Relaxed structures from a DFT study of interstitial Fe at the 30° Shockley partial in Si (Fd-3m)

They can include metastable forms and reference structures, such as a clean host or a free molecule. Learned potentials proposed many of the starting structures, and made any amorphous part.

The defect in the dipole's cell (FeSi576, net moment 2 μB), relaxed in r2SCAN:
577
Lattice="20.5541 -18.8822 0.9265 19.5229 18.8822 -0.7957 0 0 15.3992" pbc="T T T"
Si 11.992 9.03 -0.317
Si 27.566 9.826 -0.264
Si 16.499 5.888 -0.15
Si 25.378 6.679 -0.179
Si 25.36 9.026 -0.186
Si 14.234 9.806 -0.203
Si 14.262 12.172 -0.184
Si 16.549 3.532 -0.084
Si 23.22 3.533 -0.073
Si 23.17 5.885 -0.125
Si 18.724 6.667 -0.122
Si 18.707 9.024 -0.138
Si 20.93 9.807 -0.133
Si 20.94 12.164 -0.105
Si 16.503 12.951 -0.116
Si 23.159 12.951 -0.131
Si 23.195 15.307 -0.066
Si 21.014 2.741 -0.047
Si 16.564 15.311 -0.043
Si 18.805 16.107 -0.018
Si 12.379 -0.41 0.141
Si 18.916 -0.398 0.085
Si 14.55 0.389 0.069
Si 21.122 0.388 0.066
Si 12.423 -2.778 0.266
Si 25.758 -2.741 0.254
Si 28.09 -6.657 0.404
Si 10.289 -6.034 0.435
Si 10.285 -3.726 0.436
Si 30.326 -5.832 0.505
Si 30.33 -3.439 0.451
Si 8.048 -6.724 0.556
Si 5.878 -2.77 0.671
Si 32.616 -2.752 0.814
Si 5.954 -0.39 0.848
Si 3.79 0.411 0.94
Si 39.556 -0.408 1.067
Si 37.365 0.397 1.118
Si 32.929 -0.422 1.2
Si 4.064 2.766 1.162
Si 6.332 3.532 1.243
Si 6.376 5.896 1.319
Si 33.104 3.6 1.429
Si 33.134 5.941 1.469
Si 8.625 6.649 1.519
Si 30.893 2.875 1.602
Si 28.696 6.717 1.602
Si 28.688 9.057 1.633
Si 10.875 9.842 1.58
Si 9.187 -0.624 1.717
Si 10.949 2.695 1.681
Si 13.135 5.88 1.681
Si 26.498 5.904 1.733
Si 15.358 9.028 1.737
Si 24.346 2.752 1.85
Si 13.172 3.517 1.763
Si 26.54 3.556 1.774
Si 19.842 5.881 1.811
Si 15.367 6.667 1.759
Si 22.058 6.665 1.801
Si 22.037 9.018 1.788
Si 17.59 9.809 1.784
Si 24.253 9.801 1.751
Si 24.254 12.149 1.775
Si 17.609 12.168 1.812
Si 19.838 12.953 1.829
Si 28.861 -0.373 1.916
Si 24.486 0.399 1.939
Si 30.961 0.571 1.886
Si 17.679 2.744 1.864
Si 19.896 3.526 1.869
Si 19.89 15.311 1.9
Si 22.115 16.108 1.883
Si 15.597 -0.4 2.042
Si 22.28 -0.398 1.983
Si 11.246 0.369 2.038
Si 17.802 0.391 2.005
Si 17.961 -16.116 2.093
Si 20.188 -15.319 2.077
Si 20.238 -12.962 2.149
Si 20.179 -3.534 2.114
Si 15.725 -2.754 2.129
Si 22.397 -2.752 2.119
Si 15.82 -12.158 2.199
Si 22.468 -12.177 2.167
Si 15.821 -9.809 2.227
Si 22.486 -9.817 2.196
Si 18.037 -9.026 2.191
Si 24.719 -9.037 2.244
Si 18.016 -6.672 2.179
Si 24.711 -6.674 2.223
Si 13.571 -5.905 2.242
Si 20.233 -5.889 2.17
Si 13.527 -3.552 2.192
Si 26.91 -3.519 2.219
Si 11.388 -9.064 2.346
Si 26.943 -5.884 2.3
Si 9.17 -2.883 2.328
Si 29.136 -2.696 2.315
Si 29.2 -9.85 2.403
Si 11.375 -6.726 2.37
Si 31.45 -6.657 2.465
Si 6.942 -5.954 2.5
Si 6.962 -3.616 2.546
Si 33.704 -5.916 2.66
Si 33.755 -3.555 2.733
Si 7.258 0.367 2.697
Si 36.018 -2.774 2.816
Si 2.721 -0.405 2.858
Si 0.532 0.4 2.909
Si 36.283 -0.415 3.035
Si 34.11 0.39 3.111
Si 7.477 2.708 3.151
Si 34.183 2.764 3.305
Si 32.041 6.719 3.418
Fe 29.741 1.461 3.545
Si 9.747 3.434 3.537
Si 29.771 3.741 3.549
Si 9.752 5.826 3.478
Si 29.798 6.041 3.541
Si 11.992 9.031 3.533
Si 11.987 6.65 3.579
Si 27.58 9.813 3.584
Si 14.317 2.736 3.729
Si 27.597 2.808 3.719
Si 16.494 5.883 3.7
Si 23.18 5.884 3.724
Si 18.72 6.665 3.728
Si 25.391 6.674 3.673
Si 18.706 9.022 3.711
Si 25.367 9.024 3.665
Si 14.232 9.811 3.651
Si 20.93 9.808 3.715
Si 14.256 12.179 3.676
Si 20.946 12.165 3.742
Si 16.497 12.953 3.74
Si 23.168 12.952 3.716
Si 21.027 2.743 3.803
Si 16.543 3.525 3.768
Si 23.235 3.53 3.777
Si 16.552 15.313 3.817
Si 23.217 15.31 3.779
Si 18.791 16.106 3.839
Si 18.956 -0.396 3.92
Si 25.532 -0.399 3.916
Si 14.439 0.386 3.949
Si 21.16 0.39 3.901
Si 27.706 0.396 3.858
Si 21.275 -16.114 3.994
Si 16.873 -15.318 4.042
Si 23.517 -15.32 4.02
Si 19.057 -2.749 4.028
Si 12.226 -0.428 4.047
Si 16.912 -12.96 4.108
Si 23.575 -12.961 4.095
Si 19.133 -12.174 4.083
Si 19.143 -9.816 4.113
Si 21.368 -9.033 4.118
Si 21.35 -6.676 4.103
Si 16.903 -5.891 4.105
Si 23.577 -5.897 4.132
Si 16.849 -3.539 4.053
Si 23.526 -3.539 4.067
Si 12.416 -2.774 4.123
Si 25.75 -2.75 4.109
Si 25.817 -12.186 4.161
Si 12.51 -9.831 4.242
Si 25.843 -9.818 4.183
Si 14.715 -9.028 4.163
Si 14.693 -6.679 4.155
Si 28.084 -9.037 4.3
Si 28.092 -6.657 4.253
Si 10.245 -5.914 4.292
Si 10.226 -3.553 4.299
Si 30.344 -3.447 4.298
Si 8.045 -6.723 4.407
Si 30.331 -5.837 4.354
Si 5.919 -2.79 4.513
Si 6.134 -0.428 4.635
Si 32.638 -2.765 4.659
Si 3.927 0.393 4.743
Si 33.049 -0.452 5.028
Si 39.496 -0.407 4.951
Si 37.304 0.396 5.017
Si 4.083 2.757 5.001
Si 31.005 0.55 5.136
Si 6.346 3.522 5.076
Si 33.11 3.606 5.247
Si 6.385 5.89 5.16
Si 33.136 5.945 5.324
Si 30.912 2.847 5.436
Si 8.63 6.648 5.364
Si 10.875 9.843 5.431
Si 10.921 2.681 5.545
Si 13.126 5.869 5.534
Si 28.692 6.721 5.509
Si 28.687 9.059 5.502
Si 13.157 3.502 5.616
Si 26.494 5.901 5.6
Si 15.361 6.659 5.609
Si 22.06 6.664 5.647
Si 15.357 9.022 5.585
Si 22.037 9.017 5.636
Si 17.59 9.804 5.632
Si 24.252 9.799 5.599
Si 24.25 12.147 5.629
Si 17.684 2.744 5.709
Si 24.338 2.749 5.717
Si 19.899 3.527 5.715
Si 26.533 3.55 5.664
Si 19.844 5.881 5.658
Si 17.613 12.163 5.658
Si 19.842 12.952 5.675
Si 19.898 15.31 5.742
Si 22.125 16.109 5.723
Si 15.632 -0.4 5.847
Si 28.966 -0.369 5.797
Si 17.828 0.392 5.825
Si 24.445 0.396 5.839
Si 20.179 -15.318 5.932
Si 22.249 -0.402 5.855
Si 17.95 -16.116 5.951
Si 20.233 -12.961 6.001
Si 15.822 -12.157 6.049
Si 22.463 -12.174 6.019
Si 22.484 -9.815 6.047
Si 18.037 -9.026 6.043
Si 18.013 -6.673 6.033
Si 20.23 -5.891 6.022
Si 13.534 -3.556 6.041
Si 20.175 -3.536 5.966
Si 15.731 -2.754 5.97
Si 22.391 -2.754 5.973
Si 11.09 0.349 5.987
Si 15.821 -9.808 6.079
Si 24.718 -9.036 6.096
Si 24.711 -6.673 6.073
Si 13.576 -5.908 6.084
Si 26.912 -3.52 6.07
Si 11.388 -9.068 6.172
Si 11.379 -6.731 6.171
Si 26.945 -5.885 6.151
Si 29.146 -2.707 6.152
Si 29.201 -9.851 6.252
Si 31.447 -6.657 6.32
Si 9.145 -2.873 6.305
Si 6.936 -5.957 6.354
Si 6.944 -3.62 6.424
Si 33.696 -5.906 6.523
Si 33.739 -3.539 6.608
Si 7.094 0.396 6.649
Si 36.002 -2.768 6.678
Si 2.781 -0.404 6.653
Si 0.588 0.399 6.717
Si 36.187 -0.407 6.941
Si 9.143 -0.62 6.96
Si 33.986 0.407 7.04
Si 7.448 2.726 7.02
Si 34.152 2.776 7.153
Si 9.745 5.831 7.331
Si 32.024 6.717 7.271
Si 9.732 3.443 7.392
Si 29.828 3.578 7.401
Si 29.817 5.928 7.4
Si 11.984 6.65 7.429
Si 11.993 9.029 7.382
Si 27.566 9.826 7.433
Si 16.499 5.887 7.548
Si 25.378 6.677 7.527
Si 25.36 9.024 7.517
Si 14.234 9.806 7.498
Si 14.263 12.172 7.52
Si 14.33 2.736 7.574
Si 27.651 2.768 7.577
Si 16.55 3.531 7.615
Si 23.219 3.532 7.633
Si 23.17 5.884 7.576
Si 18.724 6.667 7.576
Si 18.707 9.023 7.561
Si 20.931 9.807 7.565
Si 20.941 12.163 7.593
Si 16.504 12.95 7.584
Si 23.16 12.95 7.567
Si 23.196 15.307 7.633
Si 27.8 0.42 7.683
Si 21.013 2.741 7.656
Si 16.566 15.309 7.658
Si 18.807 16.106 7.683
Si 21.288 -16.115 7.836
Si 12.38 -0.411 7.839
Si 18.914 -0.398 7.781
Si 25.604 -0.397 7.753
Si 14.551 0.389 7.767
Si 21.119 0.387 7.762
Si 16.855 -15.319 7.895
Si 23.528 -15.322 7.86
Si 23.58 -12.963 7.938
Si 19.13 -12.175 7.935
Si 16.84 -3.537 7.905
Si 23.528 -3.538 7.917
Si 19.048 -2.751 7.88
Si 16.907 -12.961 7.961
Si 25.823 -12.193 8.005
Si 19.144 -9.817 7.963
Si 25.844 -9.824 8.031
Si 14.706 -9.033 8.014
Si 21.368 -9.033 7.969
Si 14.682 -6.683 8.008
Si 21.353 -6.676 7.953
Si 16.893 -5.891 7.957
Si 23.579 -5.895 7.982
Si 12.422 -2.778 7.965
Si 25.753 -2.748 7.958
Si 12.493 -9.819 8.094
Si 28.083 -9.041 8.149
Si 28.087 -6.661 8.106
Si 10.288 -6.034 8.134
Si 10.284 -3.726 8.135
Si 30.324 -5.84 8.209
Si 30.329 -3.451 8.154
Si 8.048 -6.725 8.253
Si 5.879 -2.77 8.369
Si 32.6 -2.718 8.526
Si 5.956 -0.39 8.545
Si 3.793 0.412 8.636
Si 39.568 -0.409 8.768
Si 37.382 0.396 8.823
Si 4.064 2.766 8.861
Si 6.332 3.532 8.942
Si 32.821 -0.374 8.965
Si 6.376 5.896 9.018
Si 33.112 3.604 9.125
Si 33.131 5.944 9.174
Si 8.626 6.649 9.218
Si 28.69 6.735 9.317
Si 28.683 9.069 9.336
Si 10.876 9.839 9.281
Si 9.187 -0.623 9.416
Si 10.949 2.695 9.38
Si 30.9 2.882 9.351
Si 13.135 5.88 9.38
Si 26.498 5.903 9.441
Si 15.359 9.026 9.435
Si 13.173 3.516 9.461
Si 26.538 3.55 9.499
Si 19.84 5.881 9.511
Si 15.367 6.665 9.458
Si 22.057 6.666 9.501
Si 22.037 9.019 9.487
Si 17.591 9.807 9.483
Si 24.252 9.803 9.451
Si 17.611 12.166 9.511
Si 24.254 12.152 9.475
Si 19.84 12.952 9.528
Si 17.676 2.743 9.563
Si 24.341 2.747 9.558
Si 19.892 3.527 9.569
Si 19.893 15.309 9.599
Si 22.117 16.108 9.582
Si 15.595 -0.4 9.741
Si 22.259 -0.401 9.685
Si 28.826 -0.378 9.662
Si 11.247 0.369 9.736
Si 17.8 0.391 9.703
Si 24.458 0.393 9.655
Si 17.963 -16.116 9.791
Si 20.189 -15.318 9.775
Si 20.239 -12.962 9.848
Si 20.176 -3.536 9.814
Si 15.725 -2.753 9.828
Si 22.392 -2.753 9.821
Si 15.819 -12.158 9.901
Si 22.469 -12.178 9.866
Si 15.82 -9.809 9.928
Si 22.485 -9.818 9.896
Si 18.036 -9.027 9.891
Si 24.718 -9.039 9.944
Si 18.014 -6.674 9.879
Si 24.708 -6.678 9.923
Si 13.57 -5.905 9.942
Si 20.231 -5.891 9.87
Si 13.527 -3.552 9.892
Si 26.901 -3.526 9.923
Si 11.386 -9.063 10.047
Si 26.939 -5.89 10.003
Si 9.171 -2.883 10.027
Si 29.125 -2.705 10.008
Si 30.89 0.619 9.953
Si 29.2 -9.851 10.103
Si 11.375 -6.725 10.07
Si 31.452 -6.661 10.166
Si 6.941 -5.952 10.197
Si 6.961 -3.614 10.244
Si 33.702 -5.907 10.359
Si 33.748 -3.542 10.432
Si 7.258 0.367 10.396
Si 36.017 -2.775 10.514
Si 2.731 -0.406 10.556
Si 0.545 0.4 10.607
Si 36.295 -0.42 10.731
Si 34.129 0.382 10.811
Si 7.477 2.707 10.85
Si 34.197 2.763 11.001
Si 32.026 6.716 11.12
Si 9.747 3.434 11.236
Si 29.79 3.721 11.243
Si 9.752 5.825 11.177
Si 29.784 6.03 11.243
Si 11.993 9.029 11.233
Si 11.988 6.648 11.278
Si 14.233 9.809 11.347
Si 27.575 9.825 11.284
Si 14.316 2.736 11.428
Si 27.651 2.773 11.419
Si 16.494 5.882 11.4
Si 23.177 5.886 11.424
Si 18.719 6.665 11.428
Si 25.386 6.679 11.373
Si 18.707 9.022 11.411
Si 25.365 9.029 11.365
Si 20.93 9.808 11.415
Si 14.258 12.176 11.369
Si 20.947 12.165 11.442
Si 16.499 12.951 11.437
Si 23.168 12.954 11.416
Si 21.021 2.743 11.503
Si 16.541 3.525 11.467
Si 23.227 3.532 11.479
Si 16.555 15.31 11.511
Si 23.217 15.311 11.479
Si 18.794 16.105 11.536
Si 18.948 -0.396 11.621
Si 25.522 -0.397 11.619
Si 14.439 0.387 11.649
Si 21.148 0.39 11.603
Si 27.695 0.405 11.554
Si 21.277 -16.114 11.692
Si 16.882 -15.315 11.74
Si 23.519 -15.319 11.719
Si 19.055 -2.75 11.728
Si 12.227 -0.428 11.747
Si 16.916 -12.959 11.807
Si 23.576 -12.96 11.794
Si 19.136 -12.172 11.782
Si 19.144 -9.815 11.813
Si 21.368 -9.033 11.818
Si 21.349 -6.676 11.804
Si 16.902 -5.892 11.805
Si 23.575 -5.897 11.833
Si 16.847 -3.54 11.753
Si 23.524 -3.541 11.768
Si 12.416 -2.773 11.823
Si 25.743 -2.744 11.81
Si 25.818 -12.186 11.86
Si 12.508 -9.835 11.942
Si 25.843 -9.818 11.883
Si 14.712 -9.029 11.862
Si 14.692 -6.68 11.855
Si 28.084 -9.039 12
Si 28.092 -6.659 11.953
Si 10.244 -5.912 11.992
Si 10.226 -3.552 11.999
Si 30.344 -3.451 11.994
Si 8.042 -6.715 12.106
Si 30.331 -5.84 12.052
Si 5.92 -2.79 12.213
Si 6.136 -0.428 12.336
Si 32.632 -2.738 12.353
Si 3.93 0.393 12.445
Si 30.936 0.616 12.418
Si 39.512 -0.409 12.645
Si 32.99 -0.406 12.705
Si 37.326 0.396 12.702
Si 4.083 2.757 12.701
Si 6.346 3.521 12.776
Si 33.131 3.612 12.949
Si 6.385 5.89 12.86
Si 33.139 5.949 13.02
Si 30.928 2.871 13.072
Si 8.631 6.647 13.063
Si 10.875 9.843 13.13
Si 10.921 2.681 13.245
Si 13.126 5.869 13.234
Si 28.687 6.739 13.197
Si 28.683 9.071 13.2
Si 13.157 3.501 13.317
Si 26.536 3.55 13.34
Si 26.495 5.904 13.294
Si 15.361 6.659 13.309
Si 22.058 6.666 13.347
Si 15.357 9.021 13.283
Si 22.036 9.018 13.336
Si 17.59 9.804 13.332
Si 24.25 9.803 13.299
Si 24.249 12.15 13.329
Si 28.988 -0.35 13.403
Si 17.681 2.745 13.409
Si 24.339 2.748 13.411
Si 19.895 3.528 13.416
Si 19.842 5.882 13.359
Si 17.613 12.163 13.358
Si 19.842 12.952 13.375
Si 19.898 15.31 13.442
Si 22.125 16.109 13.423
Si 15.631 -0.4 13.548
Si 17.826 0.393 13.528
Si 24.432 0.394 13.533
Si 17.956 -16.116 13.65
Si 20.184 -15.317 13.632
Si 22.239 -0.401 13.555
Si 20.236 -12.959 13.701
Si 15.825 -12.155 13.746
Si 22.466 -12.172 13.719
Si 22.487 -9.812 13.746
Si 18.038 -9.025 13.742
Si 18.013 -6.673 13.733
Si 20.23 -5.891 13.722
Si 13.534 -3.555 13.741
Si 20.174 -3.536 13.666
Si 15.731 -2.754 13.67
Si 22.39 -2.753 13.673
Si 11.09 0.349 13.687
Si 15.822 -9.806 13.778
Si 24.721 -9.032 13.795
Si 24.716 -6.668 13.772
Si 13.576 -5.907 13.784
Si 26.95 -5.876 13.848
Si 26.919 -3.507 13.767
Si 29.156 -2.683 13.841
Si 11.387 -9.066 13.871
Si 11.379 -6.73 13.87
Si 29.202 -9.852 13.951
Si 31.447 -6.656 14.018
Si 9.145 -2.872 14.006
Si 6.935 -5.955 14.056
Si 6.944 -3.619 14.126
Si 33.698 -5.909 14.212
Si 33.744 -3.545 14.287
Si 36.005 -2.771 14.37
Si 2.781 -0.403 14.356
Si 0.588 0.399 14.419
Si 7.094 0.396 14.35
Si 36.199 -0.408 14.608
Si 9.143 -0.62 14.662
Si 34.009 0.419 14.683
Si 7.448 2.726 14.721
Si 34.16 2.782 14.86
Si 9.745 5.831 15.031
Si 32.027 6.718 14.966
Si 9.732 3.443 15.093
Si 29.833 3.577 15.06
Si 29.82 5.927 15.07
Si 11.983 6.65 15.129
Si 27.834 0.419 15.335
Si 14.33 2.737 15.275
Si 27.657 2.766 15.253
Si 25.625 -0.391 15.425
Si 21.288 -16.114 15.537
Si 16.862 -15.317 15.594
Si 23.529 -15.322 15.56
Si 23.58 -12.962 15.638
Si 19.132 -12.173 15.634
Si 16.841 -3.537 15.605
Si 23.533 -3.534 15.614
Si 19.049 -2.75 15.58
Si 16.91 -12.959 15.658
Si 25.823 -12.191 15.705
Si 19.145 -9.816 15.663
Si 25.845 -9.822 15.73
Si 14.707 -9.032 15.713
Si 21.37 -9.031 15.668
Si 14.682 -6.682 15.707
Si 21.355 -6.674 15.652
Si 16.893 -5.891 15.656
Si 23.582 -5.891 15.681
Si 12.494 -9.819 15.791
Si 28.084 -9.039 15.848
